Relaxed structures from a DFT study of interstitial O near the interface of amorphous Al2O3 on amorphous InGa3Zn2O8

They can include metastable forms and reference structures, such as a clean host or a free molecule. Learned potentials proposed many of the starting structures, and made any amorphous part.

A periodic cell (Al52Ga30In10O159Zn20), relaxed in HSE06:
271
Lattice="11 0 0 0 11 0 0 0 25.3497" pbc="T T T"
Al 0.687 0.874 0.118
O 7.824 9.395 0.248
Ga 8.336 3.982 0.282
O 0.34 10.003 0.301
In 2.546 3.929 0.409
Zn 7.231 0.276 0.48
Zn 3.698 0.704 0.711
O 5.597 7.215 0.717
Ga 5.539 5.262 0.949
Ga 9.582 9.177 0.93
Ga 3.455 7.363 0.979
O 3.686 5.492 1.116
O 8.941 5.554 1.121
O 5.809 3.212 1.188
In 10.975 6.247 1.23
O 1.516 7.755 1.176
O 9 2.928 1.642
O 3.057 2.327 1.685
Zn 10.925 2.968 1.776
O 3.297 10.166 1.784
O 0.468 1.102 1.907
Zn 1.472 9.642 1.936
O 6.269 0.386 2.179
O 9.05 10.56 2.175
O 9.898 7.84 2.33
O 0.763 4.579 2.367
Ga 6.053 2.13 2.616
O 5.994 5.538 2.78
Zn 8.324 6.461 2.773
O 3.937 7.839 2.752
O 7.254 8.039 3.069
Ga 10.323 0.402 3.196
Zn 8.659 3.71 3.33
Ga 5.626 7.322 3.307
In 7.329 10.052 3.419
Ga 2.835 2.049 3.458
Ga 3.888 9.945 3.49
O 0.417 9.858 3.632
O 4.672 2.578 3.869
Zn 4.787 4.609 3.919
O 0.972 6.794 3.948
O 7.286 2.452 3.951
Ga 10.711 8.118 3.981
Ga 1.287 4.886 4.104
O 2.907 0.41 4.191
O 10.014 1.867 4.324
O 8.682 5.292 4.322
Zn 2.831 7.189 4.308
O 5.471 9.796 4.388
O 1.784 3.015 4.567
O 3.128 5.265 4.693
O 3.011 8.962 5.029
O 8.628 10.699 4.955
O 5.183 7.248 5.144
Ga 8.312 1.538 5.234
Zn 1.644 10.363 5.152
Ga 5.487 2.481 5.573
O 5.909 4.288 5.63
O 10.015 8.045 5.649
O 0.535 4.732 5.838
Zn 10.693 2.957 5.893
Ga 4.675 8.879 5.966
O 6.656 1.197 6.153
In 7.795 5.024 6.23
Zn 4.795 5.899 6.413
O 8.75 2.895 6.51
In 2.446 3.881 6.528
Zn 10.748 6.365 6.602
O 4.054 2.469 6.75
In 9.099 9.59 6.707
O 0.596 10.319 6.718
O 4.559 10.465 6.994
O 7.083 9.188 7.236
Ga 6.324 10.844 7.404
O 0.958 2.505 7.461
O 9.185 5.756 7.484
O 1.308 7.097 7.517
O 3.628 5.116 7.742
O 6.302 6.036 7.659
Zn 1.493 0.635 7.786
O 4.232 8.064 7.771
Ga 0.851 8.79 7.817
O 8.839 0.278 8.082
Ga 4.442 1.935 8.457
In 8.033 2.238 8.484
O 10.103 8.911 8.511
O 6.122 1.184 8.724
Zn 2.878 6.73 8.707
Ga 3.869 9.796 8.655
In 6.173 7.837 8.794
O 3.149 0.75 8.889
Ga 5.434 4.851 8.942
O 2.055 9.528 8.941
O 7.113 4.012 9.061
Ga 0.363 2.76 9.235
Zn 8.777 5.143 9.248
O 9.638 3.228 9.531
O 5.478 9.712 9.634
O 0.26 0.883 9.696
O 4.481 3.316 9.658
O 1.608 3.972 9.849
Ga 9.601 10.936 9.778
Ga 9.493 7.931 9.944
O 4.855 6.314 9.97
O 7.779 7.323 9.983
Zn 1.94 0.064 10.38
O 10.068 6.257 10.37
Zn 6.298 0.248 10.579
O 8.225 1.004 10.568
O 2.122 6.932 10.65
Ga 3.079 3.36 10.838
O 9.789 9.489 11.015
In 0.742 5.432 11.178
O 2.981 9.813 11.37
O 2.441 1.77 11.54
In 9.136 2.583 11.675
Zn 7.836 6.311 11.756
Ga 4.432 6.372 11.773
Ga 2.205 8.292 11.928
O 10.966 3.552 11.99
O 5.331 1.023 12.081
O 3.558 4.672 12.052
O 8.205 4.45 12.153
O 6.074 6.907 12.421
Zn 3.7 0.147 12.559
O 10.311 1.097 12.847
Ga 1.095 1.55 12.841
Ga 9.855 9.097 12.869
O 3.498 7.463 13
O 8.499 7.839 12.973
O 0.632 8.321 13.01
O 0.631 5.644 13.292
Ga 6.195 1.854 13.432
O 1.996 0.082 13.54
O 8.038 2.106 13.621
Ga 6.742 8.232 13.559
O 5.999 3.662 13.69
Al 0.066 4.055 13.707
Zn 4.126 4.14 13.782
Al 7.827 4.081 13.839
O 6.559 10.024 13.796
O 1.304 2.861 14.076
Al 0.713 7.053 14.29
O 9.721 10.02 14.453
Ga 9.455 0.937 14.594
O 9.551 4.03 14.601
O 7.51 5.594 14.799
Al 3.755 7.49 14.845
O 4.221 5.698 15.034
O 5.522 1.348 15.13
O 5.785 7.599 15.107
O 3.407 9.298 15.099
Al 2.051 10.476 15.167
O 2.104 6.779 15.277
O 10.346 7.276 15.338
Al 6.487 10.83 15.331
O 3.316 3.427 15.509
Al 5.894 5.775 15.634
Al 8.787 6.487 15.736
Al 1.468 2.514 15.849
O 8.077 0.375 15.906
O 10.562 1.905 15.888
Al 2.571 5.119 15.892
O 2.322 0.971 16.048
Al 9.979 8.987 15.967
O 0.72 9.646 16.024
O 0.872 4.277 16.108
O 8.288 8.206 16.081
Al 4.815 2.692 16.177
Al 9.875 3.569 16.395
O 5.857 4.113 16.487
O 5.775 9.786 16.534
Al 6.628 8.194 16.74
Al 4.109 9.349 16.748
O 8.163 2.873 16.939
O 9.046 5.179 16.934
O 4.083 7.637 17.007
O 6.744 6.353 17.178
Al 7.382 4.413 17.362
Al 8.039 1.218 17.468
O 2.694 5.303 17.631
O 2.944 10.205 17.622
O 4.383 1.954 17.676
O 1.613 2.532 17.807
Al 1.2 9.625 17.754
Al 2.753 1.032 17.92
O 10.237 9.103 18.034
O 10.384 3.46 18.224
Al 1.236 4.341 18.23
Al 2.922 6.977 18.153
O 1.468 7.97 18.241
O 6.613 0.62 18.312
O 9.443 0.812 18.461
O 0.191 5.744 18.544
O 6.918 8.51 18.465
O 0.969 0.197 18.577
Al 0.005 1.797 18.553
Al 9.552 5.063 18.942
Al 7.32 6.809 18.943
Al 10.826 7.431 18.946
O 7.606 4.756 19.087
O 9.068 6.866 19.091
Al 5.218 1.559 19.218
Al 6.43 10.049 19.349
Al 9.51 10.229 19.281
O 4.776 9.318 19.601
O 3.443 0.942 19.661
O 3.506 6.797 19.787
O 1.913 4.243 20.038
O 6.004 6.378 20.057
O 6.085 2.847 20.181
O 8.022 10.103 20.186
O 0.529 1.855 20.278
Al 1.069 0.116 20.463
Al 6.228 4.643 20.529
O 5.717 0.41 20.568
Al 4.972 7.8 20.599
O 2.203 9.729 20.594
Al 3.881 10.479 20.642
O 9.89 4.738 20.672
O 0.284 7.466 20.668
O 10.546 10.22 20.665
Al 3.007 5.451 20.788
Al 1.357 3.037 21.218
O 4.428 4.552 21.371
Al 0.142 5.823 21.54
Al 1.848 8.106 21.503
O 6.327 8.519 21.544
Al 6.684 1.672 21.558
Al 7.633 9.569 21.842
O 1.893 6.21 21.923
O 3.679 8.174 21.875
O 8.35 2.418 21.985
O 7.269 4.915 22.033
Al 8.96 4.28 22.12
O 2.715 2.416 22.238
O 1.007 0.305 22.297
O 0.477 3.952 22.416
Al 10.675 10 22.442
O 3.941 10.922 22.473
Al 4.187 3.335 22.636
O 9.134 8.934 22.577
O 7.013 0.079 22.692
O 5.684 2.427 22.841
O 9.867 5.979 22.818
Al 2.492 0.79 23.015
O 0.885 8.745 23.007
Al 6.627 5.793 23.432
O 5.049 6.383 23.457
Al 9.308 7.458 23.548
Al 4.279 7.911 23.474
Al 5.415 10.794 23.464
O 9.624 0.09 23.593
Al 8.781 1.839 23.594
O 9.344 3.69 23.974
O 7.642 7.118 24.047
Al 0.133 4.032 24.104
O 5.454 9.142 24.117
O 10.327 1.175 24.267
O 4.107 3.467 24.402
O 2.964 8.078 24.641
O 2.267 0.637 24.719
Al 5.774 2.623 24.735
O 6.7 4.621 24.825
Al 1.128 8.444 24.776
O 5.282 0.822 24.92
O 7.571 1.994 24.861
O 0.965 5.287 24.986
O 10.31 7.822 24.984
Al 6.641 8.206 25.056
O 0.75 2.771 25.233

A periodic cell (Al52Ga30In10O159Zn20, charge -1, net moment 1 μB), relaxed in HSE06:
271
Lattice="11 0 0 0 11 0 0 0 25.3497" pbc="T T T"
Al 0.448 0.83 0.105
Ga 8.268 3.878 0.246
O 7.904 9.389 0.285
O 0.316 9.92 0.334
In 2.503 3.937 0.432
Zn 7.967 0.529 0.712
Zn 3.521 0.704 0.673
O 5.582 7.276 0.716
Ga 5.526 5.295 0.944
Ga 9.616 9.104 0.931
Ga 3.46 7.382 0.982
O 8.957 5.429 1.147
O 3.674 5.513 1.131
O 5.76 3.249 1.206
In 10.968 6.204 1.205
O 1.525 7.715 1.173
O 3.008 2.339 1.685
O 8.918 2.819 1.664
Zn 10.865 2.932 1.729
O 3.281 10.148 1.77
O 0.47 1.081 1.935
Zn 1.462 9.611 1.933
O 6.488 0.434 2.081
O 9.108 10.514 2.23
O 9.9 7.776 2.33
O 0.746 4.527 2.353
Ga 6.066 2.111 2.58
Zn 8.307 6.415 2.744
O 5.99 5.556 2.78
O 3.934 7.849 2.776
O 7.273 8.015 3.1
Ga 10.37 0.379 3.244
Zn 8.62 3.691 3.317
Ga 5.628 7.33 3.323
Ga 2.82 2.022 3.45
In 7.328 10.038 3.392
Ga 3.86 9.905 3.477
O 0.428 9.807 3.65
O 4.667 2.538 3.843
Zn 4.784 4.576 3.878
O 7.245 2.445 3.999
O 0.976 6.756 3.952
Ga 10.705 8.071 3.981
Ga 1.281 4.851 4.088
O 2.884 0.379 4.179
O 8.678 5.262 4.32
Zn 2.828 7.166 4.32
O 10.015 1.827 4.372
O 5.462 9.804 4.35
O 1.785 2.992 4.573
O 3.134 5.239 4.677
O 8.601 10.669 4.977
O 3.014 8.938 5.051
O 5.195 7.253 5.162
Zn 1.644 10.33 5.167
Ga 8.306 1.511 5.253
Ga 5.514 2.466 5.537
O 5.9 4.286 5.612
O 10.011 8.012 5.65
O 0.536 4.713 5.833
Zn 10.682 2.949 5.91
Ga 4.689 8.881 5.966
O 6.659 1.187 6.187
In 7.79 5.004 6.226
Zn 4.796 5.877 6.401
O 8.744 2.879 6.534
In 2.457 3.863 6.51
Zn 10.747 6.341 6.605
O 4.073 2.462 6.727
In 9.089 9.559 6.71
O 0.575 10.3 6.719
O 4.573 10.455 6.994
O 7.072 9.164 7.239
Ga 6.336 10.831 7.437
O 0.962 2.495 7.469
O 9.182 5.729 7.486
O 1.312 7.079 7.511
O 3.621 5.106 7.736
O 6.294 6.018 7.663
Zn 1.473 0.616 7.788
O 4.224 8.057 7.788
Ga 0.842 8.768 7.815
O 8.809 0.25 8.114
Ga 4.438 1.93 8.437
In 8.028 2.236 8.509
O 10.096 8.864 8.496
O 6.114 1.186 8.744
Zn 2.869 6.712 8.716
Ga 3.866 9.788 8.652
In 6.162 7.824 8.796
O 3.146 0.739 8.867
Ga 5.426 4.84 8.947
O 2.044 9.526 8.929
O 7.107 4.008 9.085
Ga 0.365 2.754 9.237
Zn 8.768 5.141 9.258
O 9.646 3.229 9.556
O 4.462 3.307 9.647
O 5.485 9.72 9.627
O 0.251 0.876 9.695
Ga 9.581 10.955 9.813
O 1.59 3.964 9.882
Ga 9.485 7.925 9.949
O 4.849 6.303 9.98
O 7.769 7.32 9.986
Zn 1.945 0.055 10.368
O 10.053 6.251 10.39
Zn 6.291 0.261 10.589
O 8.219 1.034 10.592
O 2.099 6.911 10.655
Ga 3.072 3.349 10.846
O 9.773 9.49 11.014
In 0.711 5.409 11.227
O 2.99 9.795 11.348
O 2.435 1.742 11.514
In 9.162 2.611 11.713
Zn 7.829 6.32 11.763
Ga 4.432 6.365 11.785
Ga 2.198 8.282 11.917
O 5.327 1.022 12.098
O 10.963 3.575 12.099
O 3.577 4.656 12.058
O 8.173 4.458 12.155
O 6.07 6.92 12.431
Zn 3.703 0.124 12.556
O 10.308 1.055 12.833
Ga 1.089 1.511 12.823
Ga 9.852 9.111 12.877
O 3.495 7.469 12.999
O 8.496 7.849 12.981
O 0.625 8.334 13.001
O 0.677 5.662 13.319
Ga 6.203 1.847 13.449
O 2.006 0.044 13.53
O 8.046 2.104 13.632
Ga 6.742 8.237 13.58
O 6.003 3.653 13.715
Zn 4.132 4.131 13.795
Al 7.824 4.096 13.848
O 6.562 10.033 13.81
Al 0.161 4.078 13.876
O 1.386 2.797 14.033
Al 0.726 7.083 14.298
O 9.708 10.022 14.469
Ga 9.451 0.938 14.598
O 9.529 4.049 14.609
O 7.493 5.607 14.814
Al 3.77 7.513 14.848
O 4.216 5.71 15.029
O 5.786 7.61 15.126
O 3.455 9.314 15.113
O 5.525 1.352 15.15
Al 2.087 10.474 15.173
O 2.117 6.834 15.292
O 10.35 7.281 15.34
Al 6.487 10.831 15.351
O 3.325 3.442 15.527
Al 5.882 5.799 15.661
Al 8.793 6.487 15.731
Al 1.511 2.535 15.812
O 0.855 4.318 15.834
O 8.071 0.393 15.922
O 10.564 1.933 15.865
Al 2.554 5.147 15.86
O 2.336 0.984 16.036
Al 9.986 8.991 15.983
O 0.738 9.639 15.998
O 8.294 8.201 16.09
Al 4.819 2.699 16.197
Al 9.826 3.567 16.389
O 5.844 4.133 16.512
O 5.798 9.783 16.555
Al 6.659 8.211 16.788
Al 4.138 9.342 16.787
O 9.031 5.191 16.946
O 8.142 2.885 16.968
O 4.082 7.628 17.023
O 6.729 6.373 17.212
Al 7.366 4.434 17.39
Al 8.011 1.221 17.496
O 2.632 5.304 17.606
O 2.937 10.208 17.593
O 4.379 1.945 17.687
O 1.622 2.6 17.749
Al 1.202 9.631 17.731
Al 2.749 1.036 17.901
O 10.234 9.128 17.995
Al 2.897 6.977 18.145
O 10.405 3.489 18.19
O 1.449 7.975 18.23
Al 1.261 4.346 18.345
O 6.615 0.618 18.366
O 9.466 0.842 18.421
O 0.994 0.239 18.499
Al 0.013 1.818 18.505
O 6.965 8.528 18.515
O 0.197 5.745 18.562
Al 9.551 5.074 18.958
Al 7.33 6.819 18.981
Al 10.828 7.44 18.964
O 7.597 4.787 19.111
O 9.081 6.875 19.102
Al 5.225 1.541 19.226
Al 9.537 10.273 19.257
O 4.736 9.34 19.537
Al 6.455 9.984 19.54
O 3.389 0.935 19.669
O 3.495 6.797 19.773
O 1.936 4.25 20.074
O 6.004 6.417 20.098
O 0.559 1.881 20.216
O 6.036 2.875 20.18
O 8.104 10.25 20.234
Al 1.165 0.136 20.384
O 2.229 9.686 20.53
O 5.68 0.426 20.609
Al 6.195 4.666 20.566
Al 4.964 7.845 20.562
O 10.654 10.187 20.562
O 9.878 4.724 20.683
O 0.288 7.447 20.679
Al 3.883 10.476 20.659
Al 3.008 5.488 20.823
Al 1.367 3.011 21.237
O 6.386 8.753 21.312
O 4.419 4.591 21.392
Al 1.847 8.129 21.498
Al 6.637 1.727 21.588
Al 0.141 5.806 21.569
O 3.715 8.203 21.861
Al 7.715 9.71 21.897
O 8.244 2.501 21.994
O 7.245 4.971 22.048
O 1.9 6.245 21.952
Al 8.904 4.258 22.118
O 1.127 0.317 22.179
O 2.72 2.436 22.271
O 0.513 3.981 22.406
Al 10.712 10.075 22.352
O 3.941 10.908 22.495
O 9.18 8.97 22.602
Al 4.156 3.39 22.667
O 7.001 0.161 22.76
O 9.854 5.974 22.824
O 9.72 0.484 22.893
O 5.618 2.462 22.854
Al 2.511 0.796 23.042
O 0.899 8.799 22.994
O 5.055 6.441 23.418
Al 6.627 5.84 23.46
Al 9.317 7.471 23.534
Al 4.285 7.961 23.481
Al 5.403 10.856 23.531
Al 8.752 1.777 23.597
O 9.354 3.646 23.945
O 7.638 7.185 24.027
Al 0.112 4.005 24.086
O 5.496 9.169 24.083
O 4.066 3.551 24.424
O 2.967 8.112 24.64
O 2.066 0.593 24.702
O 7.458 2.146 24.831
Al 5.671 2.6 24.766
Al 1.129 8.439 24.76
O 5.062 0.9 24.9
O 6.689 4.728 24.867
O 9.694 0.918 24.977
O 0.968 5.241 24.978
O 10.345 7.745 24.968
Al 6.669 8.277 25.082
O 0.658 2.712 25.186

A periodic cell (Al52Ga30In10O159Zn20, charge -1, net moment 1 μB), relaxed in HSE06:
271
Lattice="11 0 0 0 11 0 0 0 25.3497" pbc="T T T"
Ga 8.297 3.922 0.193
O 0.302 10.029 0.306
In 2.549 3.953 0.452
O 7.873 9.282 0.466
Zn 3.474 0.702 0.592
O 5.573 7.262 0.687
Ga 5.523 5.328 0.971
Ga 3.41 7.412 1
Ga 9.608 9.164 0.961
Zn 8.037 0.948 1.062
O 3.664 5.539 1.145
O 1.507 7.683 1.128
O 5.681 3.272 1.203
O 8.969 5.415 1.183
In 10.986 6.199 1.224
O 2.939 2.311 1.634
O 8.937 2.775 1.611
Zn 10.919 2.75 1.687
O 3.197 10.188 1.748
Zn 1.31 10.24 1.993
O 6.437 0.502 2.109
O 0.687 4.443 2.338
O 9.878 7.812 2.327
O 9.139 10.636 2.276
O 0.65 1.138 2.546
Ga 5.883 2.153 2.623
O 5.926 5.56 2.816
Zn 8.313 6.422 2.756
O 3.934 7.878 2.775
O 7.272 7.99 3.188
Ga 2.415 1.882 3.344
Zn 8.656 3.646 3.305
In 7.298 10.025 3.308
Ga 5.612 7.326 3.386
Ga 3.823 9.874 3.438
Ga 10.232 0.387 3.578
O 4.505 2.544 3.833
O 0.361 9.814 3.753
O 7.166 2.511 3.944
Zn 4.67 4.552 3.853
O 0.898 6.713 3.89
Ga 10.681 8.075 3.973
Ga 1.197 4.807 4.078
O 2.888 0.346 4.202
O 8.643 5.237 4.315
Zn 2.743 7.152 4.25
O 5.437 9.759 4.305
O 9.843 2.011 4.463
O 1.711 2.991 4.601
O 3.049 5.255 4.673
O 8.638 10.762 4.917
O 2.983 8.882 5.044
O 5.195 7.229 5.21
Zn 1.663 10.29 5.203
Ga 8.14 1.603 5.267
Ga 5.324 2.445 5.513
O 5.781 4.255 5.628
O 9.97 8.046 5.652
O 0.458 4.745 5.843
Ga 4.65 8.857 5.948
Zn 10.513 3.054 6.015
O 6.508 1.15 6.093
In 7.685 5.009 6.184
Zn 4.705 5.842 6.408
In 2.368 3.876 6.499
O 8.559 2.929 6.607
Zn 10.659 6.368 6.6
In 9.047 9.606 6.684
O 0.559 10.33 6.739
O 3.941 2.439 6.751
O 4.502 10.427 6.978
O 7.037 9.191 7.207
Ga 6.259 10.84 7.408
O 0.865 2.53 7.487
O 9.087 5.74 7.46
O 1.207 7.1 7.538
O 3.52 5.109 7.746
O 6.23 5.98 7.671
Zn 1.449 0.678 7.756
O 4.181 8.04 7.8
Ga 0.785 8.799 7.835
O 8.769 0.292 8.079
Ga 4.372 1.936 8.446
O 10.034 8.948 8.525
In 7.965 2.262 8.575
Ga 3.819 9.767 8.646
O 6.061 1.201 8.71
Zn 2.789 6.715 8.702
In 6.126 7.818 8.769
O 3.093 0.724 8.862
Ga 5.401 4.843 8.987
O 2.009 9.487 8.966
O 7.069 4.027 9.223
Zn 8.716 5.162 9.237
Ga 0.328 2.757 9.268
O 9.615 3.249 9.583
O 4.421 3.312 9.649
O 5.459 9.73 9.595
O 0.217 0.879 9.71
Ga 9.558 10.935 9.763
O 1.557 3.971 9.899
O 4.832 6.313 9.996
O 7.725 7.352 9.985
Ga 9.441 7.951 9.957
Zn 1.9 0.032 10.357
O 9.996 6.268 10.393
Zn 6.271 0.251 10.565
O 8.196 1.026 10.574
O 2.045 6.91 10.645
Ga 3.042 3.367 10.857
O 9.754 9.503 11.027
In 0.66 5.419 11.219
O 2.984 9.799 11.343
O 2.429 1.743 11.505
In 9.155 2.601 11.712
Zn 7.849 6.308 11.754
Ga 4.461 6.357 11.796
Ga 2.201 8.275 11.893
O 5.336 1.023 12.09
O 10.965 3.561 12.104
O 3.591 4.655 12.068
O 8.197 4.457 12.18
O 6.095 6.903 12.45
Zn 3.692 0.149 12.521
O 10.312 1.058 12.843
Ga 1.089 1.523 12.814
Ga 9.867 9.113 12.877
O 3.507 7.467 12.979
O 8.525 7.836 12.987
O 0.641 8.335 13.001
O 0.673 5.659 13.315
Ga 6.217 1.842 13.44
O 2.008 0.054 13.519
O 8.058 2.1 13.637
Ga 6.776 8.232 13.577
O 6.02 3.646 13.732
Zn 4.153 4.126 13.794
O 6.604 10.03 13.804
Al 0.174 4.072 13.87
Al 7.844 4.087 13.863
O 1.405 2.8 14.035
Al 0.749 7.08 14.29
O 9.739 10.018 14.475
Ga 9.48 0.936 14.603
O 9.554 4.035 14.623
O 7.522 5.6 14.83
Al 3.794 7.505 14.818
O 4.247 5.71 15.026
O 5.555 1.349 15.149
O 5.816 7.612 15.125
O 3.48 9.305 15.089
Al 2.112 10.473 15.149
O 2.146 6.826 15.276
O 10.386 7.275 15.348
Al 6.524 10.833 15.339
O 3.357 3.44 15.53
Al 5.91 5.805 15.667
Al 8.827 6.484 15.732
Al 1.552 2.532 15.81
O 8.103 0.395 15.92
O 10.601 1.925 15.886
O 0.889 4.315 15.854
Al 2.585 5.148 15.862
O 2.381 0.975 16.025
Al 10.024 8.984 15.979
O 0.78 9.63 15.989
O 8.33 8.199 16.09
Al 4.86 2.704 16.191
Al 9.867 3.57 16.396
O 5.876 4.141 16.523
O 5.834 9.786 16.546
Al 4.175 9.334 16.747
Al 6.694 8.216 16.784
O 8.175 2.886 16.98
O 9.069 5.193 16.953
O 4.129 7.627 17.024
O 6.763 6.383 17.218
Al 7.404 4.441 17.391
Al 8.053 1.219 17.491
O 2.676 5.307 17.61
O 2.995 10.195 17.588
O 4.43 1.942 17.683
O 1.672 2.591 17.742
Al 1.259 9.613 17.712
Al 2.809 1.025 17.879
O 10.285 9.119 17.993
O 10.446 3.485 18.192
Al 2.956 6.977 18.151
O 1.496 7.957 18.209
Al 1.3 4.34 18.335
O 6.66 0.602 18.363
O 9.505 0.83 18.416
O 1.046 0.231 18.465
Al 0.055 1.812 18.476
O 7.027 8.546 18.508
O 0.236 5.735 18.578
Al 9.59 5.07 18.979
Al 7.384 6.835 18.973
Al 10.88 7.434 18.959
O 7.639 4.8 19.112
O 9.132 6.878 19.113
Al 5.272 1.526 19.225
Al 9.585 10.26 19.245
Al 6.522 10.01 19.519
O 4.825 9.341 19.571
O 3.48 0.893 19.661
O 3.549 6.807 19.785
O 6.091 2.904 20.136
O 1.973 4.245 20.063
O 6.072 6.444 20.108
O 0.609 1.872 20.185
O 8.164 10.214 20.24
Al 1.226 0.125 20.317
O 2.266 9.647 20.471
O 5.824 0.456 20.641
Al 6.251 4.695 20.554
Al 5.028 7.844 20.608
O 10.697 10.213 20.555
O 9.907 4.705 20.705
O 0.342 7.464 20.672
Al 3.912 10.419 20.66
Al 3.048 5.478 20.806
Al 1.388 3.011 21.221
O 4.474 4.595 21.355
O 6.43 8.748 21.383
Al 6.681 1.82 21.52
Al 1.908 8.108 21.497
Al 0.168 5.824 21.574
O 1.942 6.228 21.941
O 3.754 8.246 21.87
Al 7.775 9.675 21.895
O 8.329 2.392 22.024
O 1.272 0.289 22.081
O 7.288 4.915 22.054
O 2.782 2.447 22.21
Al 8.956 4.204 22.161
Al 10.837 10.033 22.321
O 0.525 3.937 22.418
O 4.066 10.905 22.456
Al 4.203 3.406 22.633
O 9.262 9.061 22.637
O 5.655 2.453 22.82
O 9.912 6.066 22.794
O 7.23 0.165 22.887
Al 2.639 0.807 22.958
O 0.976 8.794 23.006
O 10.267 0.55 23.215
O 5.112 6.476 23.324
Al 6.673 5.85 23.448
Al 4.337 7.99 23.498
Al 8.543 1.445 23.586
Al 9.37 7.517 23.554
Al 5.503 10.873 23.55
O 9.341 3.786 23.948
O 7.679 7.211 23.994
Al 0.097 3.916 24.096
O 5.563 9.192 24.09
O 4.072 3.572 24.38
O 2.06 0.574 24.562
O 3.016 8.159 24.647
Al 0.267 0.738 24.809
O 7.428 2.222 24.819
Al 5.659 2.642 24.78
Al 1.167 8.472 24.821
O 5.043 0.936 24.861
O 6.68 4.77 24.881
O 0.971 5.099 25.019
O 10.375 7.801 24.984
O 9.43 0.765 25.058
O 0.488 2.518 25.126
Al 6.7 8.252 25.11
